Relaxed structures from a DFT study of an O vacancy near the interface of Si2N2O on Si(001)

They can include metastable forms and reference structures, such as a clean host or a free molecule. Learned potentials proposed many of the starting structures, and made any amorphous part.

A periodic cell (H8N50O24Si161, charge +1, net moment 1 μB), relaxed in r2SCAN:
243
Lattice="11.5491 0 0 0 11.5491 0 -0.0578 0.2343 28.0609" pbc="T T T"
N 11.329 0.232 0.172
N 3.505 3.337 0.364
Si 6.097 7.614 0.631
Si 9.491 3.9 0.735
Si 6.552 11.483 0.664
Si 1.386 0.335 0.887
Si 5.113 3.703 0.908
Si 1.375 7.772 0.893
Si 9.709 0.102 0.986
Si 10.48 7.812 0.995
Si 2.08 4.027 1.141
Si 6.061 9.582 2.02
Si 1.926 9.806 2.028
Si 5.824 1.808 2.1
Si 5.695 5.75 2.095
Si 9.651 5.866 2.09
Si 9.538 2.06 2.268
Si 9.79 9.681 2.261
Si 1.688 2.088 2.414
Si 1.95 5.993 2.353
Si 3.962 9.726 3.315
Si 7.681 5.814 3.447
Si 3.828 1.912 3.473
Si 7.631 1.985 3.591
Si 11.51 5.785 3.598
Si 3.904 5.957 3.608
Si 7.82 9.615 3.561
Si 0.132 9.753 3.614
Si 11.38 2.041 3.746
Si 3.875 3.905 4.823
Si 3.871 11.57 4.848
Si 7.691 3.936 4.896
Si 7.71 7.704 4.911
Si 0.01 7.772 4.919
Si 3.902 7.893 4.886
Si 7.714 11.576 4.908
Si -0.01 0.075 5.016
Si 11.502 3.955 5.047
Si 5.776 0.057 6.249
Si 1.97 3.907 6.243
Si 5.762 3.94 6.239
Si 1.968 0.062 6.274
Si 9.564 3.936 6.332
Si 1.96 7.785 6.253
Si 5.792 7.804 6.288
Si 9.628 7.753 6.295
Si 9.598 11.594 6.328
Si 1.957 1.999 7.623
Si 5.775 2.01 7.6
Si 1.962 5.832 7.601
Si 5.752 5.845 7.63
Si 1.925 9.696 7.644
Si 9.6 1.995 7.66
Si 9.605 5.843 7.686
Si 5.779 9.722 7.659
Si 9.595 9.678 7.683
Si 0.009 2.002 8.974
Si 3.867 2.024 8.988
Si 7.672 2.008 9.006
Si 0.031 5.801 8.972
Si 3.842 5.819 9.01
Si 7.664 5.833 9.022
Si 0.003 9.692 9.009
Si 3.848 9.715 9.016
Si 7.674 9.721 9.05
Si 0 0.097 10.349
Si 0.018 7.724 10.312
Si 3.837 7.757 10.33
Si 3.848 0.125 10.36
Si 7.671 0.119 10.401
Si 0.01 3.898 10.384
Si 3.829 3.905 10.411
Si 7.671 3.904 10.408
Si 7.656 7.766 10.355
Si 9.626 7.726 11.631
Si 9.629 0.109 11.717
Si 1.924 0.168 11.717
Si 5.733 7.724 11.71
Si 1.925 7.76 11.69
Si 5.738 0.13 11.771
Si 1.903 3.9 11.808
Si 5.743 3.882 11.791
Si 9.626 3.892 11.752
Si 1.908 9.746 12.946
Si 9.63 9.657 12.938
Si 5.7 9.678 12.987
Si 5.751 5.816 13.117
Si 1.925 5.872 13.11
Si 9.579 5.857 13.052
Si 9.66 1.984 13.17
Si 1.893 2 13.255
Si 5.723 2.01 13.253
Si 7.677 9.541 14.209
Si 3.77 9.7 14.339
Si 0.004 9.831 14.28
Si 11.495 5.991 14.389
Si 7.738 1.94 14.527
Si 3.849 5.804 14.512
Si 7.683 5.773 14.471
Si -0.031 2.045 14.688
Si 3.787 1.989 14.71
Si 7.651 11.37 15.593
Si 7.593 7.747 15.736
Si 3.766 7.807 15.72
Si 11.515 7.999 15.662
Si 7.814 3.887 15.908
Si -0.008 4.191 15.851
Si 3.789 11.444 15.91
Si 11.426 11.503 15.935
Si 3.799 4.006 16.089
Si 9.55 8.227 16.915
Si 5.838 10.694 16.899
Si 1.839 7.87 17.09
Si 5.639 8.174 17.066
Si 5.886 3.669 17.235
Si 9.355 11.125 17.181
Si 9.728 4.421 17.329
Si 1.786 4.648 17.339
Si 1.807 11.111 17.266
O 9.273 1.013 18.011
N 1.668 6.31 18.032
N 1.874 9.45 17.983
N 9.091 9.593 18.057
N 6.074 2.195 18.268
H 10.07 3.353 18.292
O 5.301 7.263 18.429
O 1.477 3.511 18.499
Si 9.755 6.585 18.473
N 1.91 0.668 18.604
N 6.293 4.694 18.628
Si 6.143 0.498 18.733
N 8.242 7.159 19.088
Si 1.704 2.211 19.434
Si 5.481 5.975 19.428
Si 8.834 1.463 19.499
Si 6.627 3.266 19.516
Si 8.283 8.85 19.49
N 4.839 11.211 19.599
Si 3.298 0.346 19.712
Si 1.094 6.559 19.692
N 10.999 7.047 19.654
Si 1.628 9.457 19.695
N 7.484 0.478 19.881
H 7.888 6.674 19.908
O 6.796 9.388 19.924
N 3.351 2.052 19.971
N 8.225 3.021 19.985
N 4.085 5.134 19.999
O 0.053 9.652 20.053
N 2.083 7.912 20.343
O 10.106 1.166 20.456
N 2.498 10.633 20.603
Si 4.095 3.411 20.674
Si 10.821 8.396 20.745
Si 5.492 10.007 20.748
N 1.313 5.315 20.789
O 6.255 6.471 20.829
N 0.782 2.493 20.949
O 5.689 3.123 20.85
N 9.201 8.783 20.959
Si 2.975 5.471 21.246
N 4.708 8.584 21.427
Si 7.474 0.333 21.6
Si 10.822 2.063 21.608
Si 8.41 3.265 21.707
O 10.022 3.492 21.808
Si 1.307 3.909 21.801
Si 3.058 8.128 21.808
N 3.027 3.879 21.882
N 6.002 11.135 21.985
Si 5.888 7.445 22.109
H 7.671 4.439 22.157
O 11.484 8.174 22.217
Si 2.396 10.78 22.279
N 8.69 10.972 22.349
N 8.015 1.764 22.503
N 3.036 6.581 22.518
Si 8.655 9.29 22.503
N 7.134 8.482 22.749
O 3.584 11.736 22.717
O 1.046 11.422 22.839
N 2.57 9.259 22.982
Si 5.106 0.327 23.214
N 10.725 1.416 23.231
Si 9.111 0.703 23.426
N 5.14 2.039 23.376
H 6.018 2.539 23.418
N 0.764 4.28 23.455
N 5.366 6.375 23.463
H 6.744 8.818 23.631
Si 11.067 8.09 23.786
Si 0.787 1.076 23.897
O 7.936 6.125 23.93
N 9.691 9.129 23.95
N 2.165 2.13 23.963
Si 3.757 5.969 23.989
N 10.49 6.532 24.042
Si 3.846 2.606 24.298
N 3.468 4.313 24.444
Si 11.273 5.114 24.458
Si 6.501 5.979 24.631
Si 2.192 9.366 24.642
Si 1.859 3.683 24.675
N 5.383 11.356 24.809
Si 9.164 5.979 24.935
N 0.867 8.236 24.861
H 1.806 10.712 24.94
N 8.49 11.548 24.925
N 9.832 4.375 25.067
H 5.197 10.409 25.113
O 6.56 4.468 25.224
Si 9.153 10.012 25.329
N 3.192 6.785 25.404
O 0.551 0.685 25.457
O 3.462 9.297 25.724
O 6.34 7.113 25.802
N 0.653 5.54 25.9
Si 1.5 6.99 25.877
N 4.114 2.075 25.965
Si 5.404 0.971 26.064
N 6.852 1.95 26.14
O 8.031 9.169 26.189
N 9.786 1.731 26.319
N 1.617 3.239 26.346
O 10.372 10.478 26.319
Si 8.246 0.98 26.37
O 8.782 6.661 26.373
Si 10.96 0.462 26.546
Si 9.748 3.421 26.47
Si 6.872 3.615 26.593
Si 3.555 7.945 26.638
Si 7.549 7.71 26.742
Si 2.937 2.44 27.143
Si 0.785 4.419 27.27
N 8.354 3.851 27.4
N 1.992 7.682 27.387
O 5.45 11.656 27.458
O 5.761 4.229 27.551
N 10.782 3.965 27.719
O 4.69 8.037 27.747
H 9.959 8.182 27.662
O 2.412 1.018 27.793
N 8.148 0.297 28.014

A periodic cell (H8N50O24Si161), relaxed in HSE06:
243
Lattice="11.5491 0 0 0 11.5491 0 -0.0578 0.2343 28.0609" pbc="T T T"
N 11.337 0.226 0.164
N 3.518 3.327 0.369
Si 6.091 7.619 0.628
Si 9.511 3.897 0.747
Si 6.564 11.495 0.667
Si 1.392 0.329 0.886
Si 5.122 3.697 0.924
Si 1.376 7.763 0.893
Si 9.718 0.103 0.981
Si 10.484 7.806 1.012
Si 2.096 4.017 1.145
Si 6.064 9.588 2.012
Si 1.924 9.8 2.023
Si 5.836 1.806 2.109
Si 5.694 5.753 2.094
Si 9.658 5.861 2.1
Si 9.55 2.053 2.267
Si 9.794 9.685 2.261
Si 1.692 2.078 2.409
Si 1.954 5.987 2.351
Si 3.964 9.726 3.311
Si 7.682 5.815 3.449
Si 3.833 1.911 3.472
Si 7.643 1.987 3.595
Si 11.517 5.781 3.602
Si 3.906 5.96 3.611
Si 7.822 9.614 3.56
Si 0.135 9.749 3.615
Si 11.387 2.04 3.749
Si 3.881 3.904 4.816
Si 3.872 11.569 4.843
Si 7.697 3.937 4.895
Si 7.712 7.705 4.908
Si 0.013 7.769 4.915
Si 3.905 7.896 4.884
Si 7.719 11.575 4.904
Si -0.005 0.073 5.012
Si 11.508 3.95 5.047
Si 5.778 0.056 6.245
Si 1.976 3.909 6.239
Si 5.764 3.941 6.236
Si 1.97 0.061 6.272
Si 9.569 3.939 6.332
Si 1.962 7.786 6.252
Si 5.793 7.804 6.288
Si 9.631 7.751 6.294
Si 9.602 11.591 6.326
Si 1.962 2 7.619
Si 5.778 2.01 7.594
Si 1.967 5.83 7.597
Si 5.754 5.844 7.627
Si 1.927 9.697 7.642
Si 9.602 1.994 7.655
Si 9.607 5.842 7.686
Si 5.782 9.723 7.657
Si 9.597 9.676 7.681
Si 0.013 2.002 8.97
Si 3.868 2.025 8.984
Si 7.674 2.008 9.002
Si 0.036 5.802 8.97
Si 3.843 5.821 9.008
Si 7.666 5.835 9.021
Si 0.005 9.691 9.008
Si 3.849 9.715 9.015
Si 7.676 9.722 9.049
Si 0.003 0.098 10.347
Si 0.022 7.723 10.312
Si 3.839 7.756 10.328
Si 3.851 0.129 10.359
Si 7.673 0.121 10.4
Si 0.014 3.897 10.383
Si 3.832 3.906 10.409
Si 7.674 3.902 10.405
Si 7.657 7.765 10.355
Si 9.629 7.729 11.628
Si 9.63 0.11 11.714
Si 1.926 0.166 11.716
Si 5.732 7.73 11.706
Si 1.929 7.76 11.691
Si 5.739 0.131 11.768
Si 1.907 3.899 11.809
Si 5.746 3.884 11.788
Si 9.628 3.893 11.751
Si 1.913 9.745 12.949
Si 9.635 9.659 12.938
Si 5.702 9.681 12.986
Si 5.751 5.82 13.112
Si 1.928 5.872 13.112
Si 9.584 5.859 13.051
Si 9.665 1.983 13.17
Si 1.896 1.997 13.257
Si 5.726 2.012 13.252
Si 7.677 9.549 14.199
Si 3.776 9.699 14.339
Si 0.005 9.83 14.277
Si 11.497 5.993 14.388
Si 7.74 1.943 14.522
Si 3.854 5.803 14.509
Si 7.682 5.783 14.461
Si -0.029 2.041 14.687
Si 3.792 1.984 14.707
Si 7.659 11.371 15.592
Si 3.769 7.807 15.723
Si 7.6 7.757 15.726
Si -0.026 8.002 15.665
Si -0.004 4.191 15.849
Si 7.813 3.896 15.897
Si 3.792 11.438 15.913
Si 11.434 11.495 15.941
Si 3.803 4.003 16.083
Si 9.55 8.234 16.912
Si 5.845 10.688 16.894
Si 1.842 7.867 17.088
Si 5.649 8.171 17.056
Si 5.891 3.663 17.229
Si 9.36 11.126 17.172
Si 9.723 4.433 17.311
Si 1.79 4.642 17.331
Si 1.818 11.104 17.267
O 9.281 1.006 18.016
N 1.673 6.304 18.03
N 1.883 9.446 17.989
N 9.1 9.598 18.054
N 6.079 2.191 18.264
H 10.037 3.364 18.28
O 5.318 7.25 18.416
O 1.489 3.499 18.49
Si 9.761 6.594 18.462
N 1.925 0.66 18.612
N 6.296 4.683 18.626
Si 6.148 0.493 18.728
N 8.253 7.168 19.086
Si 1.716 2.207 19.433
Si 5.488 5.968 19.419
Si 8.836 1.459 19.497
Si 6.628 3.257 19.512
Si 8.296 8.859 19.48
N 11.008 7.045 19.647
N 4.849 11.212 19.6
Si 3.307 0.341 19.713
Si 1.101 6.555 19.683
Si 1.643 9.451 19.695
N 7.484 0.48 19.882
H 7.89 6.685 19.902
O 6.81 9.396 19.928
N 3.356 2.047 19.979
N 8.228 3.015 19.98
N 4.093 5.127 19.995
O 0.074 9.645 20.068
N 2.094 7.904 20.34
O 10.107 1.168 20.457
N 2.52 10.622 20.609
Si 4.101 3.412 20.668
Si 10.831 8.388 20.74
Si 5.505 10.014 20.748
O 5.692 3.119 20.846
N 1.324 5.313 20.786
O 6.253 6.471 20.822
N 0.786 2.496 20.945
N 9.215 8.792 20.95
Si 2.982 5.472 21.237
N 4.72 8.59 21.427
Si 7.48 0.334 21.598
Si 10.827 2.064 21.603
Si 8.416 3.256 21.698
O 10.025 3.488 21.802
Si 1.317 3.907 21.8
Si 3.07 8.13 21.799
N 3.036 3.882 21.879
N 6.008 11.14 21.989
Si 5.893 7.444 22.102
H 7.678 4.428 22.152
O 11.474 8.15 22.216
Si 2.407 10.774 22.283
N 8.691 10.971 22.35
N 8.025 1.76 22.499
N 3.062 6.582 22.505
Si 8.664 9.289 22.493
N 7.146 8.475 22.739
O 3.595 11.717 22.746
O 1.064 11.435 22.833
N 2.566 9.248 22.977
Si 5.117 0.327 23.225
N 10.733 1.413 23.222
Si 9.121 0.702 23.421
N 5.14 2.038 23.382
H 6.013 2.543 23.408
N 0.766 4.281 23.45
N 5.379 6.378 23.463
H 6.765 8.797 23.627
Si 11.064 8.082 23.784
Si 0.795 1.084 23.891
O 7.947 6.117 23.935
N 9.696 9.13 23.942
N 2.164 2.145 23.963
Si 3.768 5.972 23.981
N 10.491 6.53 24.065
Si 3.842 2.608 24.299
N 3.471 4.32 24.441
Si 11.277 5.109 24.459
Si 6.512 5.991 24.637
Si 2.183 9.351 24.636
Si 1.862 3.701 24.684
N 5.404 11.364 24.819
N 0.867 8.219 24.856
H 1.77 10.691 24.926
N 8.505 11.558 24.924
Si 9.166 5.973 24.951
N 9.841 4.377 25.08
H 5.189 10.426 25.13
O 6.571 4.49 25.25
Si 9.161 10.018 25.322
O 0.554 0.682 25.446
N 3.199 6.797 25.39
O 3.447 9.302 25.724
O 6.352 7.135 25.791
N 0.691 5.51 25.881
Si 1.511 6.979 25.868
N 4.121 2.079 25.963
Si 5.421 0.988 26.064
N 6.869 1.962 26.137
O 8.049 9.171 26.185
N 9.799 1.734 26.319
N 1.631 3.229 26.349
O 10.381 10.48 26.307
Si 8.259 0.986 26.373
O 8.775 6.66 26.381
Si 10.969 0.462 26.542
Si 9.762 3.421 26.481
Si 6.89 3.622 26.606
Si 3.55 7.95 26.634
Si 7.553 7.721 26.743
Si 2.948 2.434 27.15
Si 0.804 4.407 27.272
N 8.373 3.849 27.411
N 1.991 7.668 27.381
O 5.465 11.682 27.459
O 5.784 4.218 27.575
N 10.797 3.972 27.721
O 4.69 8.036 27.735
H 9.95 8.171 27.683
O 2.419 1.013 27.793
N 8.158 0.304 28.009

A periodic cell (H16N100O49Si322), relaxed in HSE06:
487
Lattice="11.5491 11.5491 0 -11.5491 11.5491 0 -0.0578 0.2343 28.0609" pbc="T T T"
O -4.201 7.483 0.096
N -0.219 0.23 0.168
N -0.214 11.769 0.167
N -8.035 14.875 0.373
N 3.51 14.874 0.373
Si 6.082 7.621 0.63
Si -2.039 3.91 0.728
Si -4.998 11.496 0.674
Si 6.554 11.498 0.674
Si -2.042 15.446 0.754
Si -5.659 7.629 0.863
Si 1.367 7.759 0.893
Si -10.165 11.882 0.892
Si 1.389 11.873 0.892
Si -6.432 15.246 0.928
Si 5.106 15.239 0.944
Si 1.369 19.313 0.915
Si -1.067 7.804 1.006
Si -1.837 11.645 0.981
Si 9.71 11.656 0.985
Si -1.073 19.356 1.026
Si 2.088 4.019 1.14
Si 2.089 15.563 1.153
Si 6.051 9.59 2.016
Si -9.645 9.808 2.042
Si 1.916 9.795 2.026
Si 5.682 5.755 2.097
Si -1.911 5.866 2.093
Si -5.577 9.647 2.095
Si -5.722 13.358 2.116
Si 5.823 13.353 2.124
Si -1.907 17.409 2.109
Si 5.597 17.259 2.196
Si -2.009 2.064 2.259
Si -1.778 9.677 2.257
Si -2.007 13.597 2.269
Si -1.769 21.238 2.268
Si 1.683 2.085 2.412
Si 1.941 5.986 2.353
Si 1.684 13.624 2.416
Si 1.933 17.527 2.371
Si 3.952 9.725 3.318
Si -7.639 9.759 3.376
Si -3.893 5.813 3.454
Si -7.729 13.464 3.48
Si 3.818 13.459 3.488
Si -3.883 17.364 3.455
Si -0.051 5.778 3.599
Si 3.893 5.959 3.612
Si -3.753 9.617 3.568
Si 7.808 9.616 3.564
Si 0.114 9.745 3.611
Si -3.913 13.534 3.6
Si 7.638 13.542 3.597
Si -0.054 17.325 3.613
Si 0.114 21.3 3.626
Si -0.175 2.045 3.747
Si 3.837 17.48 3.696
Si -0.172 13.585 3.752
Si -7.68 15.455 4.821
Si -3.864 3.939 4.903
Si -3.855 7.705 4.914
Si -0.001 7.766 4.914
Si -7.673 7.901 4.917
Si 3.892 7.894 4.887
Si -7.709 11.595 4.884
Si -3.84 11.576 4.914
Si 3.859 11.565 4.853
Si 7.708 11.579 4.907
Si 3.844 15.427 4.868
Si -3.864 15.484 4.9
Si -3.85 19.256 4.913
Si -0.002 19.317 4.924
Si -0.022 0.08 5.018
Si -0.054 3.951 5.048
Si -0.018 11.616 5.014
Si -0.057 15.492 5.056
Si 1.962 3.909 6.243
Si 5.768 11.606 6.248
Si -5.795 15.489 6.24
Si 5.754 15.486 6.249
Si -1.99 3.939 6.337
Si -5.77 7.803 6.3
Si -1.932 7.75 6.294
Si 1.947 7.784 6.253
Si 5.781 7.804 6.291
Si -9.609 11.623 6.296
Si -5.782 11.609 6.256
Si -1.956 11.592 6.333
Si 1.954 11.606 6.278
Si 9.589 11.594 6.331
Si 1.944 15.441 6.273
Si -1.993 15.486 6.339
Si -1.933 19.3 6.3
Si 1.937 19.336 6.276
Si 1.955 5.83 7.6
Si 5.745 5.844 7.63
Si 1.915 9.692 7.646
Si 1.941 13.534 7.64
Si -9.605 13.559 7.635
Si -5.779 13.562 7.603
Si 5.77 13.556 7.604
Si 1.949 17.375 7.613
Si 5.744 17.391 7.637
Si -1.952 5.843 7.688
Si -9.64 9.702 7.657
Si -5.779 9.724 7.665
Si -1.962 9.675 7.684
Si 5.772 9.722 7.66
Si 9.586 9.678 7.685
Si -1.956 13.542 7.664
Si 9.592 13.545 7.662
Si -1.953 17.39 7.691
Si -0.002 2.007 8.983
Si -3.89 5.835 9.025
Si 0.024 5.801 8.973
Si 3.833 5.82 9.008
Si -7.711 9.717 9.02
Si -0.006 9.688 9.012
Si 3.839 9.715 9.015
Si -0.003 13.545 8.987
Si -7.691 13.576 8.99
Si -3.883 13.556 9.008
Si 3.858 13.571 8.991
Si 7.666 13.555 9.009
Si 0.02 17.349 8.981
Si -3.892 17.384 9.025
Si 3.832 17.368 9.014
Si -0.01 21.242 9.019
Si -3.882 9.721 9.053
Si 7.666 9.721 9.052
Si 0.015 7.721 10.316
Si 3.833 7.756 10.329
Si 0.012 19.272 10.32
Si 3.831 19.306 10.332
Si -0.007 0.1 10.355
Si 0.003 3.901 10.391
Si -3.898 7.765 10.358
Si 7.651 7.765 10.357
Si -0.008 11.64 10.357
Si -7.706 11.678 10.363
Si -3.883 11.669 10.404
Si 3.845 11.675 10.363
Si 7.666 11.668 10.405
Si 0.004 15.444 10.392
Si -7.725 15.457 10.413
Si -3.881 15.452 10.409
Si 3.823 15.453 10.414
Si 7.667 15.452 10.409
Si -1.927 7.728 11.631
Si -1.929 19.278 11.633
Si -5.823 7.729 11.706
Si 5.726 7.73 11.706
Si 1.924 7.76 11.69
Si -9.631 11.715 11.719
Si -1.927 11.655 11.72
Si 1.919 11.713 11.718
Si 9.622 11.658 11.72
Si 1.923 19.309 11.693
Si -1.93 3.893 11.757
Si 1.9 3.9 11.81
Si -5.816 11.679 11.77
Si 5.734 11.678 11.77
Si -5.81 15.433 11.788
Si -1.93 15.441 11.757
Si 1.9 15.448 11.813
Si 5.739 15.432 11.789
Si -1.918 9.656 12.942
Si 1.91 9.743 12.95
Si -1.918 21.207 12.942
Si -9.641 9.744 12.951
Si -5.851 9.68 12.986
Si 5.7 9.679 12.988
Si -1.97 5.86 13.054
Si 1.924 5.872 13.111
Si -5.8 17.369 13.111
Si -1.969 17.408 13.055
Si 1.924 17.421 13.114
Si 5.746 17.369 13.111
Si -1.89 1.983 13.174
Si -1.889 13.53 13.173
Si -9.658 13.546 13.259
Si 1.892 13.545 13.26
Si -5.827 13.561 13.251
Si 5.722 13.561 13.252
Si -3.877 9.546 14.2
Si 7.674 9.547 14.202
Si -7.776 9.697 14.338
Si 3.775 9.699 14.337
Si 0.004 9.829 14.275
Si 0.002 21.377 14.277
Si -0.053 5.993 14.386
Si -0.054 17.542 14.389
Si -3.873 5.78 14.461
Si 3.853 5.803 14.505
Si -3.815 13.491 14.52
Si 7.734 13.49 14.522
Si -3.871 17.331 14.462
Si 3.852 17.353 14.509
Si -0.032 2.041 14.687
Si -7.759 13.532 14.705
Si 3.791 13.534 14.706
Si -0.032 13.591 14.688
Si -3.891 11.369 15.589
Si 7.659 11.369 15.593
Si -3.95 7.754 15.725
Si 3.774 7.806 15.718
Si -0.022 8.001 15.663
Si -3.946 19.304 15.728
Si 3.77 19.355 15.723
Si -0.025 19.55 15.666
Si -0.002 4.191 15.847
Si -3.74 3.894 15.896
Si -7.756 11.436 15.911
Si 3.796 11.44 15.91
Si -0.11 11.495 15.94
Si -3.737 15.444 15.895
Si -0.002 15.741 15.85
Si -0.112 23.044 15.941
Si 3.805 4.002 16.079
Si 3.805 15.553 16.084
Si -1.997 8.231 16.903
Si -5.704 10.687 16.892
Si 5.845 10.688 16.895
Si -1.996 19.781 16.913
Si 1.85 7.867 17.081
Si -5.898 8.172 17.056
Si 5.652 8.174 17.053
Si 1.844 19.415 17.088
Si -2.185 11.126 17.162
Si 9.363 11.124 17.168
Si -5.657 15.214 17.224
Si 5.892 15.213 17.231
Si -1.826 4.431 17.306
Si 1.797 4.64 17.324
Si -9.727 11.1 17.265
Si 1.827 11.107 17.263
Si -1.825 15.983 17.31
Si 1.795 16.192 17.33
N 1.683 6.301 18.023
N 1.903 9.447 17.98
N -2.451 9.596 18.041
O -2.265 12.555 18.008
O 9.283 12.553 18.013
N 1.676 17.853 18.031
N 1.888 20.993 17.989
N 9.1 9.597 18.052
H -1.509 3.363 18.275
N -5.466 13.74 18.258
N 6.081 13.739 18.265
H -1.506 14.912 18.275
O -6.228 7.251 18.417
O 5.322 7.253 18.414
O 1.493 3.494 18.481
Si -1.785 6.591 18.453
O 1.493 15.05 18.489
Si -1.784 18.142 18.466
N -9.619 12.203 18.61
N 1.934 12.212 18.61
N -5.248 16.234 18.62
N 6.3 16.232 18.628
Si -5.397 12.043 18.724
Si 6.152 12.042 18.729
N -3.292 7.166 19.08
N -3.291 18.717 19.09
Si 1.723 2.203 19.422
Si 5.494 5.971 19.415
Si 1.724 13.759 19.431
Si 5.494 17.519 19.421
Si -3.25 8.858 19.468
Si 8.3 8.86 19.482
Si -2.706 13.01 19.488
Si 8.841 13.003 19.495
Si -4.914 14.807 19.504
Si 6.634 14.804 19.512
N -0.533 7.043 19.633
N -6.694 11.213 19.6
N 4.853 11.213 19.603
Si 1.11 6.552 19.676
Si 1.657 9.451 19.684
Si -8.237 11.888 19.712
Si 3.312 11.892 19.714
Si 1.107 18.105 19.686
N -0.536 18.594 19.652
Si 1.649 21 19.696
H -3.651 6.685 19.898
O -4.733 9.396 19.923
O 6.814 9.396 19.934
N -4.058 12.032 19.875
N 7.489 12.027 19.882
H -3.654 18.236 19.906
N 4.101 5.127 19.989
O 0.082 9.648 20.032
N -8.184 13.596 19.967
N 3.363 13.599 19.98
N -3.314 14.567 19.969
N 8.235 14.56 19.974
N 4.1 16.679 20
O 0.079 21.193 20.07
N 2.104 7.903 20.333
N 2.1 19.454 20.344
O -1.433 12.725 20.447
O 10.112 12.712 20.454
N -9.023 10.621 20.611
N 2.524 10.624 20.608
Si -0.706 8.395 20.712
Si -6.036 10.015 20.746
Si -7.438 14.96 20.657
Si 4.108 14.963 20.672
Si -0.713 19.938 20.745
N 1.335 5.309 20.778
O -5.289 6.473 20.825
O 6.256 6.472 20.821
Si 5.509 10.016 20.753
O -5.848 14.666 20.839
O 5.699 14.668 20.847
N 1.332 16.864 20.789
N 0.797 2.486 20.935
N -2.322 8.798 20.931
N 0.797 14.05 20.944
N -2.329 20.343 20.952
Si 2.992 5.47 21.234
Si 2.99 17.024 21.242
N -6.822 8.594 21.43
N 4.723 8.591 21.431
Si -0.712 2.058 21.599
Si -4.06 11.887 21.59
Si 7.484 11.884 21.599
Si -0.714 13.623 21.593
Si -3.126 14.812 21.685
Si 8.427 14.802 21.689
O -1.513 3.483 21.793
Si 1.334 3.896 21.784
Si 3.073 8.129 21.797
O -1.518 15.046 21.79
Si 1.325 15.459 21.804
Si 3.077 19.682 21.803
N 3.051 3.876 21.871
N 3.045 15.434 21.884
N -5.528 11.139 21.987
N 6.012 11.143 21.993
H -3.862 4.426 22.134
Si 5.898 7.444 22.102
Si -5.647 7.451 22.102
H -3.865 15.984 22.139
O -0.043 8.169 22.179
O -0.071 19.704 22.222
Si -9.131 10.773 22.286
Si 2.411 10.776 22.282
N -2.844 10.978 22.339
N 8.695 10.972 22.352
N 3.067 6.579 22.503
Si -2.868 9.294 22.474
Si 8.667 9.29 22.495
N -3.515 13.316 22.487
N 8.032 13.311 22.498
N 3.064 18.135 22.511
N -4.384 8.475 22.735
N 7.152 8.472 22.741
O -7.94 11.715 22.741
O 3.599 11.717 22.749
O -10.475 11.429 22.837
O 1.072 11.442 22.835
N -8.969 9.25 22.987
N 2.567 9.25 22.976
N -0.807 1.409 23.219
Si -6.419 11.871 23.225
Si 5.12 11.88 23.229
N -0.806 12.975 23.213
N 0.795 4.252 23.432
Si -2.415 12.265 23.405
Si 9.126 12.253 23.421
N -6.392 13.581 23.388
N 5.145 13.591 23.387
H -5.518 14.086 23.414
H 6.02 14.094 23.409
N -6.172 6.394 23.47
N 5.384 6.375 23.463
N 0.771 15.837 23.454
H -4.768 8.818 23.614
H 6.776 8.783 23.636
Si -0.464 8.061 23.74
Si -0.482 19.638 23.791
Si 0.803 1.079 23.894
O -3.609 6.054 23.869
N -1.029 6.489 23.948
N -1.819 9.124 23.906
Si 0.804 12.646 23.887
O -3.599 17.662 23.94
N -1.852 20.684 23.947
Si 3.774 5.967 23.98
N -9.365 13.675 23.969
N 2.173 13.705 23.959
Si 3.769 17.532 23.99
N -1.055 18.085 24.072
Si -7.691 14.149 24.303
Si 3.848 14.168 24.302
N 3.485 4.312 24.437
Si -0.242 5.09 24.42
N 3.476 15.878 24.446
Si -0.269 16.664 24.464
Si -5.027 5.984 24.62
Si 2.17 9.344 24.631
Si -5.035 17.535 24.639
Si 2.193 20.905 24.646
Si 1.879 3.685 24.678
Si 1.867 15.256 24.686
Si -2.351 5.934 24.832
N 0.866 8.194 24.835
N -6.136 11.356 24.82
N 5.403 11.37 24.825
H -9.76 10.7 24.931
H 1.727 10.672 24.931
N -3.017 11.572 24.906
N 8.503 11.565 24.926
N 0.87 19.778 24.865
N -1.682 4.35 25.027
Si -2.38 17.525 24.957
H -6.349 10.418 25.132
H 5.193 10.432 25.136
N -1.703 15.929 25.085
Si -2.335 10.038 25.274
Si 9.157 10.023 25.325
O -4.978 16.035 25.254
O 6.545 16.047 25.262
N 3.204 6.79 25.39
O -11 12.232 25.449
O 0.566 12.263 25.446
N 3.199 18.353 25.403
O -8.101 9.306 25.748
O 3.431 9.3 25.722
O -5.114 7.144 25.764
O 6.352 7.132 25.793
N 0.693 5.502 25.854
Si 1.512 6.968 25.859
N 0.689 17.069 25.89
Si 1.508 18.536 25.88
N -7.421 13.623 25.97
N 4.118 13.636 25.967
O -3.452 9.195 26.112
Si -6.123 12.53 26.066
Si 5.417 12.544 26.07
N -4.674 13.504 26.137
N 6.864 13.521 26.147
O -2.646 6.68 26.245
O 8.044 9.173 26.184
N 1.64 3.227 26.344
O -1.128 10.49 26.275
N -1.747 13.285 26.332
N 9.794 13.289 26.323
O -1.175 22.034 26.313
Si -3.283 12.529 26.372
Si 8.254 12.542 26.378
N 1.63 14.787 26.35
O -2.774 18.214 26.385
Si -1.785 3.433 26.456
Si -0.566 12.023 26.542
Si 10.963 12.016 26.546
Si -1.787 14.974 26.488
Si -3.848 7.715 26.602
Si 3.542 7.948 26.632
Si -4.658 15.164 26.609
Si 6.882 15.183 26.617
Si -3.999 19.272 26.745
Si 3.543 19.5 26.654
Si -8.599 13.979 27.153
Si 2.941 13.984 27.152
Si 0.806 4.408 27.257
Si 0.802 15.962 27.277
N -3.169 3.881 27.382
N 1.981 7.66 27.375
N -3.177 15.399 27.414
N 1.986 19.219 27.399
O -6.089 11.674 27.461
O 5.456 11.689 27.465
O -5.767 15.755 27.578
O 5.798 15.779 27.613
N -0.754 3.984 27.699
O -6.845 8.013 27.74
O 4.683 8.041 27.732
H -1.541 8.17 27.659
N -0.754 15.527 27.728
H -1.596 19.717 27.692
O -9.135 12.561 27.798
O 2.411 12.564 27.794
N -3.399 11.841 28.008
N 8.149 11.858 28.013
